Relaxed structures: MgCd2Hg2Se5

The Cd and Hg atoms of MgCd2Hg2Se5 were arranged in different patterns on the sites that they share. All patterns used one cell of 20 atoms with 8 of these sites, and the atoms and the lattice relaxed.

MgCd2Hg2Se5 (C2), relaxed in PBEsol (VASP) (doubtful: it relaxed to a cell whose proportions differ from the given one's by over 8%):
{"group": "C2", "cell": {"a": 6.096, "b": 30.266, "c": 6.092, "beta": 90.0}, "sites": [["Cd", "2a", 0, 0.1993, 0], ["Cd", "2a", 0, 0.5982, 0], ["Cd", "2a", 0, 0.8007, 0], ["Cd", "2b", 0, 0.9019, 0.5], ["Hg", "2a", 0, 0.4031, 0], ["Hg", "2b", 0, 0.0968, 0.5], ["Hg", "2b", 0, 0.3009, 0.5], ["Hg", "2b", 0, 0.699, 0.5], ["Mg", "2a", 0, 0, 0], ["Mg", "2b", 0, 0.5, 0.5], ["Se", "4c", 0.2469, 0.5466, 0.753], ["Se", "4c", 0.2472, 0.9534, 0.7471], ["Se", "4c", 0.248, 0.8516, 0.2489], ["Se", "4c", 0.2486, 0.1484, 0.7519], ["Se", "4c", 0.2498, 0.75, 0.7525]]}

MgCd2Hg2Se5 (C2), relaxed in r2SCAN (VASP):
{"group": "C2", "cell": {"a": 6.129, "b": 30.514, "c": 6.124, "beta": 90.0}, "sites": [["Cd", "2a", 0, 0.1991, 0], ["Cd", "2a", 0, 0.5976, 0], ["Cd", "2a", 0, 0.801, 0], ["Cd", "2b", 0, 0.9025, 0.5], ["Hg", "2a", 0, 0.4035, 0], ["Hg", "2b", 0, 0.0964, 0.5], ["Hg", "2b", 0, 0.301, 0.5], ["Hg", "2b", 0, 0.6989, 0.5], ["Mg", "2a", 0, 0, 0], ["Mg", "2b", 0, 0.5, 0.5], ["Se", "4c", 0.2469, 0.5458, 0.753], ["Se", "4c", 0.2472, 0.9542, 0.7471], ["Se", "4c", 0.2476, 0.852, 0.2491], ["Se", "4c", 0.2488, 0.148, 0.7522], ["Se", "4c", 0.2499, 0.75, 0.753]]}

MgCd2Hg2Se5 (C2221), relaxed in PBEsol (VASP) (doubtful: it relaxed to a cell whose proportions differ from the given one's by over 8%):
{"group": "C222_1", "cell": {"a": 6.096, "b": 30.268, "c": 6.092}, "sites": [["Cd", "4b", 0, 0.0507, 0.75], ["Cd", "4b", 0, 0.348, 0.25], ["Hg", "4b", 0, 0.153, 0.25], ["Hg", "4b", 0, 0.449, 0.75], ["Mg", "4b", 0, 0.2499, 0.75], ["Se", "4a", 0.2477, 0, 0.5], ["Se", "8c", 0.247, 0.2966, 0.0027], ["Se", "8c", 0.2488, 0.1016, 0.9978]]}

MgCd2Hg2Se5 (C2221), relaxed in r2SCAN (VASP):
{"group": "C222_1", "cell": {"a": 6.129, "b": 30.516, "c": 6.124}, "sites": [["Cd", "4b", 0, 0.0509, 0.75], ["Cd", "4b", 0, 0.3475, 0.25], ["Hg", "4b", 0, 0.1535, 0.25], ["Hg", "4b", 0, 0.4489, 0.75], ["Mg", "4b", 0, 0.2499, 0.75], ["Se", "4a", 0.2471, 0, 0.5], ["Se", "8c", 0.247, 0.2958, 0.0027], ["Se", "8c", 0.2491, 0.102, 0.9975]]}

MgCd2Hg2Se5 (Imm2), relaxed in HSE06 (VASP):
{"group": "Imm2", "cell": {"a": 4.332, "b": 4.333, "c": 30.522}, "sites": [["Cd", "2b", 0, 0.5, 0.4026], ["Cd", "2b", 0, 0.5, 0.8014], ["Hg", "2b", 0, 0.5, 0.1995], ["Hg", "2b", 0, 0.5, 0.597], ["Mg", "2b", 0, 0.5, 0.9996], ["Se", "2a", 0, 0, 0.0456], ["Se", "2a", 0, 0, 0.2508], ["Se", "2a", 0, 0, 0.4534], ["Se", "2a", 0, 0, 0.6482], ["Se", "2a", 0, 0, 0.8519]]}
